Relaxed point defects in V6C5 (P3112)

Each is one defect in a periodic cell, named by the atoms that it adds and removes. Nearby atoms may have rearranged, and its site needn't be the most stable one. Unless it was free, the lattice is the bulk crystal's, which may come from another functional.

Nb in place of one V atom (C45NbV53), relaxed in r2SCAN:
99
Lattice="-7.6242 -4.4018 0 7.6242 -4.4018 0 0 0 14.3" pbc="T T T"
C -0.844 -6.358 -0.001
C -5.947 -3.434 -0.001
V -1.629 -5 1.084
V 3.454 -5.002 1.084
V 0.914 -0.6 1.082
V -4.161 -6.232 1.172
V 0.921 -6.234 1.174
V -4.374 -3.426 1.163
V 0.706 -3.427 1.162
V 5.789 -3.426 1.161
V -1.621 -1.833 1.172
C -2.547 -6.342 2.373
C 2.54 -6.345 2.376
C -5.08 -4.883 2.373
C -0.002 -4.88 2.376
C 5.075 -4.883 2.373
C -0.002 -1.948 2.373
V -0.935 -6.229 3.578
V 4.157 -6.238 3.583
V -5.782 -3.434 3.59
V -0.712 -3.431 3.596
V 4.339 -3.427 3.581
V 1.635 -1.862 3.569
V -3.455 -4.999 3.667
V 1.633 -4.991 3.663
V -0.925 -0.618 3.651
C 0.853 -6.339 4.748
C 5.883 -3.431 4.72
C 0.855 -0.529 4.719
C -1.725 -4.873 4.761
C 3.356 -4.881 4.761
C -4.214 -3.436 4.761
C 0.863 -3.442 4.761
C -1.701 -1.961 4.756
C 3.381 -1.961 4.759
Nb 0.021 -7.782 5.914
V -2.508 -6.46 5.929
V 2.627 -6.479 5.932
V -5.194 -4.912 5.941
V -0.155 -4.877 5.945
V 4.925 -4.886 5.937
V -2.479 -3.31 5.854
V 2.597 -3.321 5.856
V 0.078 -2.085 5.925
C -0.892 -6.308 7.191
C -5.88 -3.432 7.192
C -0.862 -3.422 7.155
C 4.212 -3.43 7.152
C -3.391 -1.958 7.155
C 1.688 -1.969 7.152
V -1.773 -7.692 8.379
V 0.786 -6.471 8.385
V 3.518 -4.89 8.449
V -4.286 -3.297 8.383
V 0.78 -3.298 8.371
V -1.762 -2.079 8.361
V 3.315 -2.083 8.361
V -6.638 -4.893 8.457
V -1.569 -4.881 8.461
C 0.004 -7.848 9.545
C -2.544 -6.331 9.546
C 2.547 -6.334 9.544
C -5.074 -4.893 9.545
C 0.002 -4.888 9.544
C 5.086 -4.887 9.537
C 2.542 -3.45 9.539
C -2.534 -3.44 9.55
C 0.004 -1.932 9.538
V -3.51 -4.888 10.63
V 1.571 -4.89 10.628
V 6.653 -4.889 10.624
V 1.767 -7.702 10.709
V -0.775 -6.482 10.721
V -0.775 -3.297 10.704
V 4.304 -3.301 10.706
V -3.316 -2.075 10.72
V 1.768 -2.082 10.719
C -1.679 -7.833 11.919
C -4.223 -6.363 11.92
C 0.86 -6.363 11.921
C -4.219 -3.428 11.921
C 0.864 -3.43 11.92
C -1.68 -1.959 11.919
V -2.61 -6.477 13.133
V 2.471 -6.478 13.135
V -4.936 -4.888 13.12
V 0.145 -4.889 13.12
V 5.229 -4.888 13.119
V -0.069 -2.075 13.133
V -0.06 -7.715 13.212
V -2.601 -3.311 13.211
V 2.481 -3.313 13.212
C -3.363 -4.876 14.295
C 1.718 -4.878 14.297
C -0.864 -3.434 14.296
C 4.219 -3.434 14.296
C -3.386 -1.955 14.297
C 1.698 -1.955 14.296
C -0.822 -0.475 14.297

Nb in place of one C atom (C44NbV54), relaxed in r2SCAN:
99
Lattice="-7.6242 -4.4018 0 7.6242 -4.4018 0 0 0 14.3" pbc="T T T"
C 1.679 -7.791 0.006
C -0.839 -6.343 0.009
C 6.802 -4.827 0.041
C 4.208 -3.401 0.022
C 1.717 -1.933 0.026
C 4.166 -6.207 0.135
C -0.723 -3.387 0.146
V -1.592 -4.994 1.15
V 0.928 -0.558 1.125
V -4.154 -6.191 1.167
V 0.91 -6.222 1.175
V 3.396 -4.883 1.166
V -4.401 -3.367 1.19
V 0.805 -3.4 1.208
V 5.792 -3.381 1.177
V -1.577 -1.719 1.304
C -2.546 -6.312 2.392
C 2.523 -6.315 2.406
C -5.078 -4.853 2.392
C 0.009 -4.865 2.403
C 5.076 -4.824 2.422
C 0.03 -1.905 2.42
V -0.929 -6.217 3.595
V 4.153 -6.216 3.6
V -5.803 -3.407 3.602
V -0.717 -3.407 3.607
V 4.356 -3.398 3.604
V 1.622 -1.818 3.598
V -3.464 -4.983 3.681
V 1.615 -4.991 3.68
V -0.918 -0.572 3.71
C -1.693 -7.823 4.768
C -4.251 -6.344 4.765
C 0.83 -6.348 4.767
C -6.811 -4.868 4.768
C -1.731 -4.869 4.767
C 3.352 -4.873 4.765
C -4.235 -3.424 4.767
C 0.845 -3.426 4.765
C -1.714 -1.95 4.768
V 2.578 -3.321 5.823
V 0.047 -7.707 5.853
V -2.491 -6.479 5.927
V 2.591 -6.476 5.931
V -5.247 -4.891 5.933
V -0.163 -4.891 5.938
V 4.927 -4.898 5.936
V -2.5 -3.313 5.852
V 0.038 -2.074 5.93
C 1.648 -7.831 7.127
C -0.865 -6.379 7.131
C 4.206 -3.475 7.114
C -0.89 -3.442 7.141
C -3.419 -1.98 7.142
C 1.632 -1.984 7.111
V 3.242 -2.177 8.23
V 5.888 -3.399 8.325
V -4.367 -3.309 8.343
V 0.761 -6.481 8.359
V -1.554 -4.928 8.384
V 3.488 -4.927 8.408
V 0.741 -3.326 8.356
V -1.799 -2.111 8.366
V 0.844 -0.5 8.367
C -2.511 -6.484 9.387
C -5.249 -4.906 9.398
C -0.014 -7.861 9.548
C 2.504 -6.362 9.528
C -0.009 -4.906 9.525
C 5.074 -4.922 9.508
C 2.498 -3.477 9.492
C -0.034 -1.944 9.511
C -2.612 -3.497 9.567
V -3.599 -5.173 10.136
V 1.585 -4.913 10.629
V 6.635 -4.916 10.649
V 1.691 -7.762 10.676
V -0.806 -6.465 10.721
V 4.242 -6.32 10.659
V 4.264 -3.369 10.679
V -0.734 -3.311 10.698
V 1.722 -2.066 10.677
C -4.201 -6.253 11.847
C 0.872 -6.372 11.917
Nb -2.924 -4.181 11.917
C 0.868 -3.411 11.924
C 5.93 -3.448 11.91
C -1.768 -2.039 11.986
V -2.582 -6.513 13.136
V 0.113 -4.873 13.113
V -0.036 -7.72 13.204
V 2.484 -6.387 13.157
V -5.113 -4.915 13.174
V 5.192 -4.86 13.156
V 2.493 -3.288 13.185
V -0.033 -2.009 13.154
V -2.402 -3.1 13.697
C 1.718 -4.861 14.285
C -3.361 -4.793 14.266
